Relaxed structures: P42/mnm MgF2(110) on C2/c SrGeO3(10-1)

5 cells of MgF2(110) on 1 of SrGeO3(10-1), with [1-11] along [010]; the film is strained by +2.7% and −3.5% in the plane and +0.0% along its normal. The learned potential PET-MAD placed the film on the substrate, for up to three pairs of terminations. DFT then relaxed up to 6 Å on each side of the interface, with the rest of the substrate held and the rest of the film rigid, and the same atoms of each slab alone.

The strained slab of P42/mnm MgF2(110) alone (120 F and 60 Mg atoms), relaxed in r2SCAN+rVV10:
180
Lattice="7.2284 0 0 0 13.4565 0 0 0 32" pbc="T T F"
F 3.737 6.104 6.55
F 5.183 8.796 6.55
F 0.845 0.722 6.55
F 2.291 3.413 6.55
F 6.628 11.487 6.55
F 3.401 1.252 7.731
Mg 1.587 2.058 7.678
F 4.846 3.944 7.731
Mg 3.032 4.75 7.678
F 6.292 6.635 7.731
Mg 4.478 7.441 7.677
F 0.509 9.326 7.731
Mg 5.924 10.132 7.677
F 1.954 12.018 7.731
Mg 0.141 12.823 7.678
F 5.56 0.173 7.783
F 7.006 2.864 7.783
F 1.223 5.556 7.783
F 2.668 8.247 7.782
F 4.115 10.938 7.782
Mg 5.201 2.06 7.959
Mg 6.647 4.751 7.959
Mg 0.864 7.442 7.959
Mg 2.31 10.134 7.959
Mg 3.755 12.825 7.959
F 0.88 0.705 9.108
F 2.326 3.397 9.108
F 3.772 6.088 9.108
F 5.216 8.779 9.108
F 6.662 11.47 9.108
F 5.189 2.066 9.868
F 6.635 4.757 9.869
F 0.852 7.448 9.868
F 2.298 10.139 9.869
F 3.744 12.831 9.869
Mg 0.863 0.715 11.078
F 2.71 1.497 11.129
F 0.457 2.627 11.112
Mg 2.309 3.406 11.078
F 4.156 4.188 11.128
F 1.903 5.318 11.112
Mg 3.755 6.098 11.078
F 5.601 6.88 11.128
F 3.349 8.009 11.112
Mg 5.2 8.789 11.078
F 7.047 9.571 11.129
F 4.794 10.7 11.112
Mg 6.646 11.48 11.078
F 1.264 12.262 11.129
F 6.24 13.392 11.113
Mg 4.474 0.716 11.165
Mg 5.92 3.407 11.165
Mg 0.137 6.098 11.165
Mg 1.583 8.79 11.165
Mg 3.028 11.481 11.165
F 5.199 2.06 12.413
F 6.644 4.752 12.413
F 0.862 7.443 12.413
F 2.308 10.134 12.413
F 3.753 12.826 12.413
F 0.863 0.714 13.097
F 2.309 3.405 13.097
F 3.755 6.096 13.097
F 5.2 8.788 13.097
F 6.646 11.479 13.097
F 5.601 0.15 14.376
F 3.355 1.279 14.379
Mg 1.586 2.059 14.377
Mg 5.2 2.06 14.377
F 7.046 2.841 14.376
F 4.8 3.97 14.379
Mg 3.031 4.751 14.377
Mg 6.646 4.751 14.377
F 1.264 5.533 14.376
F 6.246 6.661 14.379
Mg 0.863 7.443 14.377
Mg 4.477 7.442 14.377
F 2.709 8.224 14.376
F 0.463 9.353 14.379
Mg 2.309 10.134 14.377
Mg 5.923 10.133 14.377
F 4.155 10.915 14.376
F 1.909 12.044 14.379
Mg 0.14 12.825 14.377
Mg 3.755 12.825 14.377
F 0.862 0.715 15.658
F 2.308 3.406 15.658
F 3.753 6.097 15.658
F 5.199 8.789 15.658
F 6.644 11.48 15.658
F 5.2 2.06 16.341
F 6.646 4.751 16.341
F 0.863 7.442 16.341
F 2.309 10.133 16.341
F 3.755 12.825 16.341
Mg 0.863 0.714 17.622
Mg 4.477 0.714 17.622
F 2.709 1.496 17.62
F 0.463 2.624 17.624
Mg 2.309 3.406 17.622
Mg 5.923 3.405 17.622
F 4.155 4.187 17.62
F 1.909 5.316 17.624
Mg 0.14 6.096 17.622
Mg 3.755 6.097 17.622
F 5.601 6.878 17.62
F 3.355 8.007 17.624
Mg 1.586 8.788 17.622
Mg 5.2 8.788 17.622
F 7.046 9.57 17.62
F 4.8 10.698 17.624
Mg 3.031 11.479 17.622
Mg 6.646 11.48 17.622
F 1.264 12.261 17.62
F 6.246 13.389 17.624
F 5.199 2.06 18.902
F 6.644 4.752 18.902
F 0.862 7.443 18.902
F 2.308 10.134 18.902
F 3.753 12.826 18.902
F 0.863 0.714 19.586
F 2.309 3.405 19.586
F 3.755 6.096 19.586
F 5.2 8.788 19.586
F 6.646 11.479 19.586
Mg 1.584 2.06 20.831
Mg 3.03 4.751 20.831
Mg 4.475 7.443 20.831
Mg 5.921 10.134 20.831
Mg 0.138 12.825 20.831
F 5.604 0.15 20.877
F 3.348 1.279 20.881
Mg 5.199 2.06 20.92
F 7.05 2.842 20.877
F 4.794 3.971 20.881
Mg 6.645 4.751 20.92
F 1.267 5.533 20.877
F 6.24 6.662 20.881
Mg 0.862 7.443 20.92
F 2.712 8.224 20.877
F 0.457 9.353 20.881
Mg 2.308 10.134 20.92
F 4.158 10.916 20.877
F 1.903 12.044 20.881
Mg 3.753 12.825 20.92
F 0.857 0.717 22.127
F 2.303 3.408 22.127
F 3.748 6.099 22.127
F 5.194 8.791 22.127
F 6.64 11.482 22.127
F 5.208 2.058 22.891
F 6.654 4.749 22.891
F 0.871 7.44 22.891
F 2.317 10.132 22.891
F 3.762 12.823 22.891
Mg 0.863 0.715 24.03
Mg 2.308 3.407 24.03
Mg 3.754 6.098 24.03
Mg 5.2 8.789 24.03
Mg 6.646 11.481 24.03
F 2.665 1.521 24.24
F 4.111 4.213 24.24
F 5.557 6.904 24.24
F 7.002 9.595 24.24
F 1.22 12.286 24.24
Mg 4.478 0.719 24.308
F 0.507 2.601 24.257
Mg 5.924 3.41 24.308
F 1.953 5.292 24.257
Mg 0.141 6.102 24.308
F 3.398 7.983 24.257
Mg 1.587 8.793 24.308
F 4.844 10.674 24.257
Mg 3.033 11.484 24.308
F 6.29 13.366 24.257
F 5.193 2.069 25.45
F 6.639 4.76 25.45
F 0.856 7.451 25.45
F 2.302 10.143 25.45
F 3.747 12.834 25.45
